Relaxed structures: Zn0.375Cd0.625Se/Cd0.4375Mg0.5625S0.4375Se0.125Te0.4375 on InP(001)

Each layer is strained to the substrate's lattice, and an alloy is one quasirandom cell.

Bulk Cd0.4375Mg0.5625S0.4375Se0.125Te0.4375, strained in its (001) plane (7 Cd, 9 Mg, 7 S, 2 Se and 7 Te atoms), relaxed in r2SCAN+rVV10:
32
Lattice="8.3226 0 0 0 8.3226 0 0 0 12.7136" pbc="T T T"
Cd 4.049 4.17 0.566
Mg 0.159 4.341 0.696
Mg 4.145 8.313 0.812
Mg 0.001 8.145 0.962
S 6.198 8.216 2.201
S 2.109 8.268 2.245
Se 2.076 4.179 2.327
Te 6.25 4.237 2.273
Mg 2.044 1.968 3.597
Cd 6.266 1.89 3.765
Cd 2.131 6.304 3.908
Cd 6.165 6.407 4.035
Te 4.066 2.015 5.438
Te 0.089 2.007 5.514
Se 0.033 6.324 5.547
S 4.104 6.323 5.497
Mg 0.002 4.274 7.045
Cd 4.128 4.303 7.02
Cd 4.019 8.193 7.222
Mg 0.231 8.214 7.269
Te 6.28 0.005 8.803
Te 6.242 4.176 8.827
Te 2.049 4.235 8.872
S 2.072 8.263 8.88
Mg 2.249 1.905 10.33
Mg 2.079 6.443 10.535
Mg 6.064 2.076 10.558
Cd 6.253 6.271 10.671
Te 0.058 2.008 12.003
S 4.089 1.953 11.971
S 0.11 6.328 12.034
S 4.06 6.378 11.994

A superlattice of the two layers (26 Cd, 13 Mg, 10 S, 28 Se, 10 Te and 9 Zn atoms), relaxed in r2SCAN:
96
Lattice="8.3226 0 0 0 8.3226 0 0 0 37.0792" pbc="T T T"
Cd 4.158 4.213 0.733
Cd 8.313 4.19 0.75
Zn 0.015 8.304 0.798
Cd 4.142 8.287 0.804
Se 6.357 0.093 2.249
Se 1.957 0.084 2.287
Se 2.08 4.056 2.365
Se 6.23 4.061 2.361
Zn 2.041 2.046 3.78
Zn 6.273 2.042 3.768
Cd 2.027 6.255 3.802
Cd 6.284 6.275 3.783
Se 4.159 1.949 5.089
Se 8.314 2.075 5.211
Se 4.16 6.331 5.308
Se 8.31 6.225 5.436
Zn 4.153 0.034 6.643
Zn 8.313 0.04 6.654
Cd 4.152 4.077 6.671
Zn 8.308 4.096 6.675
Se 2.072 0.018 7.991
Se 6.233 0.018 7.991
Se 1.95 4.152 8.128
Se 6.351 4.153 8.13
Cd 2.021 2.036 9.677
Cd 6.287 2.037 9.673
Cd 2.024 6.296 9.68
Cd 6.282 6.296 9.677
Se 4.157 2.092 11.188
Se 4.156 6.232 11.244
Se 8.311 1.967 11.34
Se 8.312 6.362 11.39
Cd 4.17 0.031 12.809
Zn 8.299 0.033 12.833
Cd 4.161 4.127 12.842
Cd 8.318 4.137 12.839
Se 1.97 0.126 14.264
Se 6.342 0.115 14.31
Se 2.08 4.048 14.452
Se 6.239 4.051 14.46
Zn 2.051 2.016 15.836
Cd 2.054 6.316 15.79
Cd 6.264 6.292 15.843
Zn 6.276 2.037 15.861
Se 4.152 1.933 17.18
Se 0.016 2.007 17.266
Se 0.021 6.303 17.44
Se 4.139 6.364 17.374
Mg 0.124 4.124 18.697
Cd 4.114 4.101 18.687
Mg 0.002 0.025 18.948
Mg 4.163 0.033 18.956
S 2.079 0.022 20.296
Se 2.05 4.152 20.345
S 6.247 8.277 20.276
Te 6.304 4.192 20.385
Mg 2.052 2.007 21.694
Cd 6.286 1.885 21.915
Cd 2.102 6.31 21.904
Cd 6.217 6.421 22.068
Te 4.064 2.027 23.53
S 4.108 6.328 23.49
Te 0.123 2.012 23.627
Se 0.059 6.329 23.623
Mg 0.018 4.281 25.127
Cd 4.141 4.342 25.07
Cd 4.029 8.167 25.259
Mg 0.246 8.213 25.351
Te 6.281 0.008 26.858
Te 2.069 4.226 26.933
Te 6.247 4.162 26.888
S 2.091 8.253 26.936
Mg 2.244 1.888 28.381
Mg 6.053 2.063 28.628
Mg 2.082 6.436 28.571
Cd 6.251 6.266 28.713
S 4.075 1.941 30.029
S 4.051 6.367 30.024
Te 0.059 2.006 30.061
S 0.12 6.341 30.056
Cd 4.023 4.169 31.329
Mg 0.18 4.364 31.423
Mg 4.129 8.282 31.556
Mg 0.006 8.126 31.718
S 6.189 8.182 32.927
Te 6.264 4.279 32.974
S 2.109 8.253 33.006
Se 2.057 4.232 33.104
Mg 2.041 1.985 34.293
Cd 6.279 1.911 34.398
Cd 2.135 6.34 34.749
Cd 6.158 6.391 34.801
Te 4.093 2.054 36.076
Te 0.067 1.958 36.185
S 4.134 6.277 36.324
Se 8.321 6.381 36.357
